Relaxed crystal structures

Ta2O5 (Imma), relaxed in r2SCAN+rVV10:
{"group": "Imma", "cell": {"a": 3.816, "b": 12.687, "c": 8.768}, "sites": [["Ta", "8h", 0, 0.0998, 0.0919], ["O", "8h", 0, 0.0626, 0.8901], ["O", "8h", 0, 0.0984, 0.3463], ["O", "4e", 0, 0.25, 0.0757]]}

Ta5O8 (P4/m), relaxed in r2SCAN+rVV10:
{"group": "P4/m", "cell": {"a": 6.586, "c": 4.028}, "sites": [["Ta", "1a", 0, 0, 0], ["Ta", "4k", 0.295, 0.8745, 0.5], ["O", "4j", 0.2966, 0.8824, 0], ["O", "4k", 0.4006, 0.1827, 0.5]]}

Ta2O5 (Cmmm), relaxed in r2SCAN+rVV10:
{"group": "Cmmm", "cell": {"a": 22.731, "b": 3.831, "c": 7.823}, "sites": [["Ta", "4g", 0.0832, 0, 0], ["Ta", "8o", 0.1895, 0, 0.2557], ["O", "2a", 0, 0, 0], ["O", "4g", 0.411, 0, 0], ["O", "8o", 0.108, 0, 0.2429], ["O", "8o", 0.2869, 0, 0.2459], ["O", "4g", 0.1836, 0, 0], ["O", "4h", 0.1922, 0, 0.5]]}

Ta2O5 (I4/mmm), relaxed in r2SCAN+rVV10:
{"group": "I4/mmm", "cell": {"a": 16.162, "c": 3.807}, "sites": [["Ta", "8i", 0.185, 0, 0], ["Ta", "8h", 0.1903, 0.1903, 0], ["O", "8j", 0.3339, 0.5, 0], ["O", "8h", 0.1043, 0.1043, 0], ["O", "8h", 0.2844, 0.2844, 0], ["O", "16l", 0.2589, 0.0928, 0]]}

Ta2O5 (C2/m), relaxed in r2SCAN+rVV10:
{"group": "C2/m", "cell": {"a": 25.738, "b": 3.795, "c": 10.384, "beta": 97.5}, "sites": [["Ta", "4i", 0.0562, 0, 0.0455], ["Ta", "4i", 0.2257, 0, 0.6238], ["Ta", "4i", 0.165, 0, 0.3139], ["Ta", "4i", 0.1942, 0, 0.9762], ["O", "4i", 0.2563, 0, 0.4095], ["O", "4i", 0.3101, 0, 0.6627], ["O", "4i", 0.2846, 0, 0.0224], ["O", "4i", 0.1649, 0, 0.5081], ["O", "4i", 0.2043, 0, 0.7817], ["O", "4i", 0.199, 0, 0.162], ["O", "4i", 0.0987, 0, 0.2409], ["O", "4i", 0.1239, 0, 0.9513], ["O", "4i", 0.0103, 0, 0.8863], ["O", "4i", 0.5692, 0, 0.0616]]}

Ta2O5 (C2/m), relaxed in PBEsol:
{"group": "C2/m", "cell": {"a": 25.789, "b": 3.805, "c": 10.394, "beta": 97.54}, "sites": [["Ta", "4i", 0.056, 0, 0.0451], ["Ta", "4i", 0.2259, 0, 0.6232], ["Ta", "4i", 0.1657, 0, 0.3132], ["Ta", "4i", 0.1945, 0, 0.9757], ["O", "4i", 0.2564, 0, 0.4098], ["O", "4i", 0.3098, 0, 0.6628], ["O", "4i", 0.2845, 0, 0.0229], ["O", "4i", 0.1651, 0, 0.5072], ["O", "4i", 0.204, 0, 0.7811], ["O", "4i", 0.1996, 0, 0.1617], ["O", "4i", 0.0995, 0, 0.2388], ["O", "4i", 0.1241, 0, 0.9529], ["O", "4i", 0.0101, 0, 0.8858], ["O", "4i", 0.5685, 0, 0.0604]]}

Ta7O17 (Pmmm), relaxed in r2SCAN+rVV10:
{"group": "Pmmm", "cell": {"a": 12.453, "b": 18.03, "c": 3.932}, "sites": [["Ta", "4z", 0.1494, 0.1014, 0.5], ["Ta", "4y", 0.3496, 0.1093, 0], ["Ta", "4y", 0.1506, 0.2462, 0], ["Ta", "2m", 0, 0.4188, 0], ["O", "2j", 0.1759, 0, 0.5], ["O", "2n", 0, 0.0917, 0.5], ["O", "4y", 0.1637, 0.1101, 0], ["O", "4z", 0.3235, 0.1112, 0.5], ["O", "2i", 0.3415, 0, 0], ["O", "2o", 0.5, 0.1203, 0], ["O", "4y", 0.3007, 0.212, 0], ["O", "4z", 0.1519, 0.2163, 0.5], ["O", "2m", 0, 0.2194, 0], ["O", "4y", 0.1351, 0.3445, 0], ["O", "2n", 0, 0.402, 0.5], ["O", "2k", 0.0989, 0.5, 0]]}

Ta2O5 (Cmmm), relaxed in r2SCAN+rVV10:
{"group": "Cmmm", "cell": {"a": 13.285, "b": 3.854, "c": 9.092}, "sites": [["Ta", "4g", 0.1503, 0, 0], ["Ta", "4k", 0, 0, 0.2928], ["O", "2a", 0, 0, 0], ["O", "4g", 0.3089, 0, 0], ["O", "8o", 0.1332, 0, 0.2084], ["O", "2d", 0, 0, 0.5], ["O", "4l", 0, 0.5, 0.2764]]}
